Relaxed structures from a DFT study of atomic F adsorbed on Si/Ti-terminated C54-TiSi2(131) (axes a < b < c)

They can include metastable forms and reference structures, such as a clean host or a free molecule. Learned potentials proposed many of the starting structures, and made any amorphous part.

A slab (FSi48Ti24), relaxed in rev-vdW-DF2 with the first 36 atoms held:
73
Lattice="11.2998 0 0 -0.3276 9.7828 0 0 0 22.5" pbc="T T F"
Ti 2.534 0.134 6.02
Si -0.004 1.211 6
Si 8.731 2.317 6.04
Ti 6.192 3.394 6.02
Si 3.653 4.472 6
Si 1.088 5.578 6.04
Ti 9.849 6.655 6.02
Si 7.311 7.733 6
Si 4.746 8.839 6.04
Si 6.667 0.95 6.576
Si 4.103 2.057 6.615
Ti 1.564 3.134 6.596
Si 10.325 4.211 6.576
Si 7.76 5.317 6.615
Ti 5.221 6.395 6.596
Si 2.682 7.472 6.576
Si 0.117 8.578 6.615
Ti 8.879 9.656 6.596
Si 4.083 0.167 8.302
Si 1.518 1.274 8.342
Ti 10.279 2.351 8.322
Si 7.74 3.428 8.302
Si 5.175 4.535 8.342
Ti 2.636 5.612 8.322
Si 0.098 6.689 8.302
Si 8.832 7.796 8.342
Ti 6.294 8.873 8.322
Si 8.189 1.013 8.918
Ti 5.651 2.09 8.898
Si 3.112 3.168 8.878
Si 0.547 4.274 8.918
Ti 9.308 5.351 8.898
Si 6.769 6.428 8.878
Si 4.204 7.535 8.918
Ti 1.666 8.612 8.898
Si 10.427 9.69 8.878
Si 0.514 2.386 10.627
Si 4.176 5.649 10.628
Si 7.832 8.913 10.633
Si 5.603 0.262 10.684
Ti 3.045 1.329 10.684
Si 9.257 3.528 10.694
Ti 6.707 4.593 10.68
Si 1.614 6.781 10.686
Ti 10.368 7.85 10.666
Ti 9.73 1.045 11.212
Si 7.232 2.151 11.185
Ti 2.099 4.293 11.178
Si 10.892 5.406 11.207
Ti 5.742 7.563 11.184
Si 3.246 8.67 11.18
Si 4.616 3.258 11.274
Si 8.273 6.525 11.292
Si 0.622 9.777 11.288
Ti 7.133 0.292 12.902
Si 4.682 1.282 12.909
Ti 10.796 3.531 12.903
Si 8.337 4.562 12.91
Ti 3.145 6.801 12.887
Si 0.7 7.786 12.893
Si 9.288 8.982 12.948
Si 1.969 2.476 12.962
Si 5.641 5.731 12.97
Ti 2.219 9.781 13.447
Si 11.259 1.033 13.49
Si 8.738 2.129 13.521
Ti 6.209 3.265 13.453
Si 3.619 4.305 13.468
Si 1.159 5.308 13.506
Si 7.198 7.588 13.457
Si 4.759 8.629 13.512
Ti 9.858 6.545 13.655
F 9.871 6.591 15.447

A slab (FSi48Ti24), relaxed in rev-vdW-DF2 with the first 36 atoms held:
73
Lattice="11.2998 0 0 -0.3276 9.7828 0 0 0 22.5" pbc="T T F"
Ti 2.534 0.134 6.02
Si -0.004 1.211 6
Si 8.731 2.317 6.04
Ti 6.192 3.394 6.02
Si 3.653 4.472 6
Si 1.088 5.578 6.04
Ti 9.849 6.655 6.02
Si 7.311 7.733 6
Si 4.746 8.839 6.04
Si 6.667 0.95 6.576
Si 4.103 2.057 6.615
Ti 1.564 3.134 6.596
Si 10.325 4.211 6.576
Si 7.76 5.317 6.615
Ti 5.221 6.395 6.596
Si 2.682 7.472 6.576
Si 0.117 8.578 6.615
Ti 8.879 9.656 6.596
Si 4.083 0.167 8.302
Si 1.518 1.274 8.342
Ti 10.279 2.351 8.322
Si 7.74 3.428 8.302
Si 5.175 4.535 8.342
Ti 2.636 5.612 8.322
Si 0.098 6.689 8.302
Si 8.832 7.796 8.342
Ti 6.294 8.873 8.322
Si 8.189 1.013 8.918
Ti 5.651 2.09 8.898
Si 3.112 3.168 8.878
Si 0.547 4.274 8.918
Ti 9.308 5.351 8.898
Si 6.769 6.428 8.878
Si 4.204 7.535 8.918
Ti 1.666 8.612 8.898
Si 10.427 9.69 8.878
Si 0.518 2.389 10.628
Si 4.175 5.652 10.633
Si 7.829 8.909 10.627
Si 5.599 0.267 10.694
Ti 3.049 1.333 10.681
Si 9.256 3.519 10.685
Ti 6.71 4.59 10.667
Si 1.618 6.783 10.684
Ti 10.359 7.852 10.685
Ti 9.742 1.032 11.178
Si 7.234 2.145 11.207
Ti 2.085 4.302 11.184
Si 10.888 5.408 11.178
Ti 5.745 7.567 11.212
Si 3.247 8.672 11.182
Si 4.616 3.265 11.292
Si 8.264 6.517 11.29
Si 0.63 9.781 11.274
Ti 7.136 0.271 12.902
Si 4.679 1.303 12.91
Ti 10.786 3.54 12.886
Si 8.344 4.526 12.892
Ti 3.147 6.814 12.901
Si 0.697 7.805 12.908
Si 1.982 2.474 12.975
Si 5.633 5.725 12.952
Si 9.28 9.001 12.968
Ti 9.864 6.52 13.446
Ti 2.552 0.005 13.45
Si -0.036 1.044 13.466
Si 8.803 2.043 13.509
Si 3.543 4.328 13.456
Si 1.103 5.366 13.514
Si 7.276 7.559 13.492
Si 4.753 8.65 13.522
Ti 6.2 3.286 13.656
F 6.215 3.335 15.448
